Relaxed structures from a DFT study of the etch step (*N)SnF3 + H2O(g) → *NH + SnF3(OH)(g) (H2O breaking the last Sn-N back bond; once the site has reacted with 2 HF; Sn in place of the reacting Si atom; the site also has a dative bond to *NH; the site also has a dative bond to *NH2) on β-Si3N4(0001) with 6.0 NH2 and 6.0 NH per nm²

They can include metastable forms, forms that only their symmetry keeps from distorting, and reference structures, such as a clean host or a free molecule. Many lattices were held, and may come from another functional. Learned potentials proposed many of the starting structures, and made any amorphous part.

A slab (3 F, 47 H, 68 N, 1 O, 44 Si and 1 Sn atoms), relaxed in r2SCAN+rVV10 with the first 60 atoms held:
164
Lattice="13.1581 0 0 -6.5791 11.3953 0 0 0 25" pbc="T T F"
H 10.907 0.976 6
H 6.859 1.361 6
H 1.971 1.461 6
H 4.328 4.775 6
H 0.28 5.159 6
H 8.55 5.26 6
H -2.251 8.573 6
H 6.859 8.958 6
H 1.971 9.058 6
H 4.546 1.866 6.36
H -0.657 2.727 6.36
H 9.269 3.005 6.359
H -2.033 5.664 6.36
H 5.922 6.525 6.36
H 2.689 6.803 6.359
H 4.546 9.463 6.36
H -0.657 10.323 6.36
H -3.89 10.602 6.359
N 8.772 0 7.197
Si 10.487 0.212 7.197
Si 7.731 1.379 7.197
Si 1.52 2.207 7.197
N -0.203 2.392 7.197
N 4.609 2.426 7.197
N 8.752 2.779 7.197
N 2.193 3.798 7.197
Si 3.908 4.011 7.197
Si 1.152 5.177 7.197
Si 8.099 6.006 7.197
N -1.97 6.225 7.197
N 6.376 6.191 7.197
N 2.173 6.577 7.197
N -4.386 7.597 7.197
Si -2.672 7.809 7.197
Si 7.731 8.975 7.197
Si 1.52 9.804 7.197
N -0.203 9.989 7.197
N 4.609 10.023 7.197
N -4.406 10.375 7.197
N 4.386 0 8.649
N 10.985 1.02 8.649
N 1.97 1.372 8.649
N 6.783 1.406 8.649
Si 5.059 1.591 8.649
Si -1.152 2.42 8.649
Si 9.251 3.586 8.649
N -2.193 3.799 8.649
N 4.406 4.818 8.649
N 0.203 5.205 8.649
N 8.549 5.171 8.649
Si -1.52 5.389 8.649
Si 5.427 6.218 8.649
Si 2.672 7.384 8.649
N 4.386 7.597 8.649
N -2.173 8.617 8.649
N 1.97 8.969 8.649
N 6.782 9.003 8.649
Si 5.059 9.188 8.649
Si -1.152 10.017 8.649
Si -3.908 11.183 8.649
N 8.783 0.002 10.128
Si 10.501 0.199 10.11
Si 7.742 1.384 10.097
Si 1.496 2.217 10.109
N -0.231 2.4 10.127
N 4.601 2.41 10.09
N 8.754 2.788 10.087
Si 3.918 4.006 10.111
Si 1.156 5.185 10.115
Si 8.075 6.009 10.097
N -1.945 6.235 10.078
N 6.355 6.193 10.089
N 2.179 6.585 10.093
N 8.774 7.587 10.115
Si -2.667 7.807 10.1
Si 7.738 8.964 10.096
Si 1.511 9.806 10.102
N -0.212 9.994 10.088
N 4.631 10.017 10.096
N -4.37 10.349 10.082
N 2.195 3.78 10.157
N 6.808 1.424 11.548
Si -1.258 2.471 11.534
Si 9.203 3.627 11.537
N 8.493 5.181 11.548
Si -1.505 5.423 11.538
Si 2.676 7.409 11.55
N -2.179 8.617 11.545
N 6.805 9.015 11.549
N 4.415 0.023 11.616
H 0.858 0.713 11.623
N 11.009 1 11.586
N 1.764 1.206 11.584
Si 5.098 1.612 11.55
N 10.909 3.858 11.564
N 4.397 4.81 11.554
N 0.216 5.193 11.57
Si 5.41 6.204 11.555
N 4.391 7.6 11.626
N 1.951 8.976 11.551
Si 5.089 9.178 11.554
Si -1.151 10.001 11.551
Si -3.832 11.092 11.55
N 4.568 2.479 12.903
N 8.749 2.729 12.915
N 6.414 6.22 12.931
N -2.023 6.28 12.904
N 2.188 6.553 12.935
N -0.158 10.011 12.932
N 4.568 10.037 12.926
N -4.32 10.236 12.917
Si 10.457 0.184 13.045
Si 7.722 1.368 13.021
Si 8.102 6.008 13.02
Si -2.697 7.845 13.035
Si 7.728 8.945 13.028
Si 1.533 9.795 13.025
N -0.479 2.616 13.11
Si 3.904 4.05 13.052
Si 1.165 5.198 13.052
N 8.764 7.582 13.142
N 8.755 -0.001 13.157
N 2.21 3.858 13.264
H -0.553 3.584 13.477
H -2.366 5.652 13.629
H 2.943 6.51 13.622
H 6.043 6.849 13.642
H -0.524 10.645 13.641
H 4.296 1.843 13.653
H 9.349 2.93 13.706
H 4.255 9.402 13.659
Sn 1.468 2.03 13.784
H -1.123 2.102 13.756
H -4.07 10.715 13.778
F 0.434 0.368 14.159
N 6.747 1.325 14.434
N 4.386 4.926 14.439
N 0.096 5.177 14.396
N 8.655 5.176 14.431
N 6.747 8.89 14.438
N 2.089 8.988 14.436
N 10.941 0.967 14.51
H -0.534 5.957 14.52
N -2.168 8.492 14.531
F 3.009 1.031 14.557
H 6.088 2.062 14.64
H 5.357 5.114 14.628
H 1.798 8.039 14.621
H -1.186 8.731 14.582
H 8.171 4.336 14.716
H 6.271 9.755 14.66
H 11.807 0.66 14.944
H -2.711 9.229 14.958
H 10.225 1.161 15.194
H 8.818 5.782 15.226
H 7.15 0.929 15.27
H 3.828 4.785 15.279
H 0.51 4.882 15.273
H 7.257 8.565 15.251
H 2.127 9.54 15.281
F 0.955 2.588 15.641
H 1.905 3.73 16.383
O 2.368 4.542 16.686
H 2.509 4.412 17.627

A slab (46 H, 68 N and 44 Si atoms), relaxed in r2SCAN+rVV10 with the first 60 atoms held:
158
Lattice="13.1581 0 0 -6.5791 11.3953 0 0 0 25" pbc="T T F"
H 10.907 0.976 6
H 6.859 1.361 6
H 1.971 1.461 6
H 4.328 4.775 6
H 0.28 5.159 6
H 8.55 5.26 6
H -2.251 8.573 6
H 6.859 8.958 6
H 1.971 9.058 6
H 4.546 1.866 6.36
H -0.657 2.727 6.36
H 9.269 3.005 6.359
H -2.033 5.664 6.36
H 5.922 6.525 6.36
H 2.689 6.803 6.359
H 4.546 9.463 6.36
H -0.657 10.323 6.36
H -3.89 10.602 6.359
N 8.772 0 7.197
Si 10.487 0.212 7.197
Si 7.731 1.379 7.197
Si 1.52 2.207 7.197
N -0.203 2.392 7.197
N 4.609 2.426 7.197
N 8.752 2.779 7.197
N 2.193 3.798 7.197
Si 3.908 4.011 7.197
Si 1.152 5.177 7.197
Si 8.099 6.006 7.197
N -1.97 6.225 7.197
N 6.376 6.191 7.197
N 2.173 6.577 7.197
N -4.386 7.597 7.197
Si -2.672 7.809 7.197
Si 7.731 8.975 7.197
Si 1.52 9.804 7.197
N -0.203 9.989 7.197
N 4.609 10.023 7.197
N -4.406 10.375 7.197
N 4.386 0 8.649
N 10.985 1.02 8.649
N 1.97 1.372 8.649
N 6.783 1.406 8.649
Si 5.059 1.591 8.649
Si -1.152 2.42 8.649
Si 9.251 3.586 8.649
N -2.193 3.799 8.649
N 4.406 4.818 8.649
N 0.203 5.205 8.649
N 8.549 5.171 8.649
Si -1.52 5.389 8.649
Si 5.427 6.218 8.649
Si 2.672 7.384 8.649
N 4.386 7.597 8.649
N -2.173 8.617 8.649
N 1.97 8.969 8.649
N 6.782 9.003 8.649
Si 5.059 9.188 8.649
Si -1.152 10.017 8.649
Si -3.908 11.183 8.649
N 8.771 0.006 10.129
Si 10.493 0.202 10.1
Si 7.738 1.397 10.101
Si 1.501 2.215 10.088
N -0.223 2.396 10.098
N 4.629 2.419 10.094
N 8.763 2.797 10.099
Si 3.917 4.001 10.111
Si 1.159 5.191 10.114
Si 8.086 6.002 10.102
N -1.956 6.211 10.096
N 6.362 6.188 10.092
N 2.182 6.594 10.098
N 8.773 7.589 10.134
Si -2.665 7.795 10.101
Si 7.739 8.977 10.1
Si 1.51 9.81 10.098
N -0.214 9.985 10.092
N 4.618 10.013 10.094
N -4.384 10.361 10.086
N 2.195 3.802 10.155
N 2.02 1.323 11.434
Si 5.07 1.576 11.547
Si -3.887 11.162 11.54
N 10.986 1.002 11.557
N 6.791 1.43 11.557
Si -1.159 2.405 11.567
Si 9.257 3.607 11.561
N 4.421 4.8 11.571
N 0.223 5.227 11.577
N 8.542 5.179 11.558
Si -1.498 5.39 11.562
Si 5.421 6.212 11.555
Si 2.674 7.412 11.553
N 4.393 7.603 11.643
N -2.168 8.602 11.554
N 1.963 8.984 11.551
N 6.803 9.031 11.559
Si 5.082 9.191 11.555
Si -1.147 9.992 11.556
N -2.179 3.801 11.664
N -2.171 11.376 11.66
H 2.36 1.947 12.155
N 4.488 2.436 12.913
N 8.756 2.729 12.941
N 6.44 6.247 12.922
N -2.033 6.259 12.933
N 2.174 6.567 12.948
N -0.149 9.996 12.942
N 4.567 10.058 12.937
Si 10.466 0.228 13.018
Si 7.722 1.369 13.013
N -0.182 2.367 12.962
Si 8.129 6.033 13.01
Si -2.679 7.837 13.021
Si 7.725 8.992 13.03
Si 1.545 9.803 13.018
N -4.424 10.377 12.967
Si 3.93 4.051 13.059
Si 1.129 5.216 13.062
N 8.761 0.003 13.176
H 0.342 1.533 13.185
N -4.383 7.626 13.183
H 1.8 3.045 13.417
N 2.244 3.951 13.361
H 9.513 2.674 13.625
H -2.456 5.625 13.613
H 2.935 6.524 13.626
H 6.096 6.923 13.606
H 4.161 9.422 13.626
H -0.504 10.663 13.626
H 4.252 1.805 13.672
H -0.426 2.961 13.744
H -3.687 10.344 13.671
N 6.709 1.322 14.42
N 4.495 4.908 14.439
N 0.094 5.146 14.44
N 8.681 5.196 14.419
N -2.229 8.73 14.431
N 6.716 8.895 14.432
N 2.115 8.993 14.435
N 10.846 1.099 14.468
H 8.385 4.236 14.533
H 5.474 5.127 14.546
H -0.618 5.854 14.548
H 6.128 2.134 14.584
H 1.796 8.046 14.589
H -1.243 8.903 14.573
H 6.056 9.648 14.573
H 11.805 1.307 14.699
H 10.351 0.749 15.279
H 7.21 1.073 15.264
H 4.037 4.68 15.31
H 0.582 4.96 15.305
H 8.598 5.718 15.282
H -2.672 8.405 15.281
H 7.222 8.692 15.284
H 2.054 9.546 15.28

A slab (46 H, 68 N and 44 Si atoms), relaxed in r2SCAN+rVV10 with the first 60 atoms held:
158
Lattice="13.1581 0 0 -6.5791 11.3953 0 0 0 25" pbc="T T F"
H 10.907 0.976 6
H 6.859 1.361 6
H 1.971 1.461 6
H 4.328 4.775 6
H 0.28 5.159 6
H 8.55 5.26 6
H -2.251 8.573 6
H 6.859 8.958 6
H 1.971 9.058 6
H 4.546 1.866 6.36
H -0.657 2.727 6.36
H 9.269 3.005 6.359
H -2.033 5.664 6.36
H 5.922 6.525 6.36
H 2.689 6.803 6.359
H 4.546 9.463 6.36
H -0.657 10.323 6.36
H -3.89 10.602 6.359
N 8.772 0 7.197
Si 10.487 0.212 7.197
Si 7.731 1.379 7.197
Si 1.52 2.207 7.197
N -0.203 2.392 7.197
N 4.609 2.426 7.197
N 8.752 2.779 7.197
N 2.193 3.798 7.197
Si 3.908 4.011 7.197
Si 1.152 5.177 7.197
Si 8.099 6.006 7.197
N -1.97 6.225 7.197
N 6.376 6.191 7.197
N 2.173 6.577 7.197
N -4.386 7.597 7.197
Si -2.672 7.809 7.197
Si 7.731 8.975 7.197
Si 1.52 9.804 7.197
N -0.203 9.989 7.197
N 4.609 10.023 7.197
N -4.406 10.375 7.197
N 4.386 0 8.649
N 10.985 1.02 8.649
N 1.97 1.372 8.649
N 6.783 1.406 8.649
Si 5.059 1.591 8.649
Si -1.152 2.42 8.649
Si 9.251 3.586 8.649
N -2.193 3.799 8.649
N 4.406 4.818 8.649
N 0.203 5.205 8.649
N 8.549 5.171 8.649
Si -1.52 5.389 8.649
Si 5.427 6.218 8.649
Si 2.672 7.384 8.649
N 4.386 7.597 8.649
N -2.173 8.617 8.649
N 1.97 8.969 8.649
N 6.782 9.003 8.649
Si 5.059 9.188 8.649
Si -1.152 10.017 8.649
Si -3.908 11.183 8.649
N 8.772 0.007 10.125
Si 10.492 0.203 10.102
Si 7.739 1.397 10.101
Si 1.505 2.213 10.086
N -0.221 2.399 10.094
N 4.636 2.422 10.094
N 8.762 2.798 10.098
Si 3.915 3.998 10.107
Si 1.159 5.187 10.112
Si 8.084 6 10.103
N -1.947 6.211 10.101
N 6.356 6.181 10.098
N 2.178 6.595 10.098
N 8.772 7.588 10.13
Si -2.665 7.793 10.101
Si 7.74 8.979 10.101
Si 1.509 9.814 10.096
N -0.215 9.984 10.092
N 4.619 10.013 10.095
N -4.384 10.365 10.088
N 2.195 3.802 10.152
N 2.051 1.34 11.431
Si 5.074 1.573 11.545
Si 2.672 7.424 11.543
N 1.964 8.992 11.548
Si -3.883 11.17 11.542
N 10.976 1.002 11.562
N 6.794 1.42 11.554
Si -1.165 2.395 11.562
Si 9.256 3.604 11.562
N 4.391 4.806 11.573
N 0.233 5.196 11.587
N 8.542 5.179 11.558
Si -1.493 5.385 11.567
Si 5.414 6.21 11.561
N 4.391 7.606 11.647
N -2.172 8.6 11.553
N 6.801 9.029 11.559
Si 5.081 9.196 11.56
Si -1.148 9.989 11.558
N -2.177 3.797 11.659
N -2.167 11.375 11.662
H 2.291 1.964 12.196
N 4.533 2.445 12.918
N 8.748 2.73 12.94
H 0.63 2.832 12.945
N 6.43 6.225 12.931
N -2.025 6.259 12.935
N 2.158 6.592 12.94
N -0.152 9.983 12.945
N 4.563 10.064 12.941
Si 10.455 0.235 13.03
H 0.22 1.289 12.965
Si 7.719 1.367 13.015
N -0.185 2.226 12.972
Si 8.124 6.027 13.014
Si -2.684 7.835 13.02
Si 7.724 8.991 13.03
Si 1.542 9.799 13.022
N -4.429 10.378 12.961
Si 3.932 4.039 13.056
Si 1.142 5.241 13.078
N -4.388 7.622 13.178
N 2.175 11.392 13.178
N 2.218 3.898 13.314
H 9.508 2.655 13.62
H -2.445 5.63 13.621
H 2.899 6.591 13.639
H 6.084 6.891 13.622
H 4.178 9.424 13.636
H -0.507 10.647 13.632
H 4.306 1.815 13.681
H -3.703 10.36 13.677
H 2.034 3.391 14.177
N 10.859 1.159 14.425
N 6.716 1.319 14.429
N 8.686 5.199 14.423
N -2.241 8.727 14.434
N 6.718 8.899 14.434
N 2.107 8.994 14.446
H 11.76 1.621 14.471
H 8.398 4.238 14.55
N 4.461 4.841 14.473
N 0.239 5.283 14.54
H -0.509 5.967 14.527
H 6.149 2.138 14.609
H 5.424 5.084 14.643
H 1.749 8.069 14.643
H -1.257 8.901 14.588
H 6.082 9.671 14.584
H -0.164 4.395 14.823
H 10.522 0.823 15.315
H 7.229 1.061 15.263
H 3.869 4.896 15.286
H 8.618 5.727 15.283
H -2.693 8.405 15.281
H 7.23 8.69 15.282
H 2.078 9.576 15.274

A free molecule (3 F, 1 H, 1 O and 1 Sn atoms), relaxed in r2SCAN+rVV10:
6
pbc="F F F"
Sn -0.35 -0.159 0.009
F -0.014 -1.917 -0.626
F -1.958 0.445 -0.785
F -0.638 -0.312 1.881
O 1.056 1.089 -0.438
H 1.904 0.855 -0.043
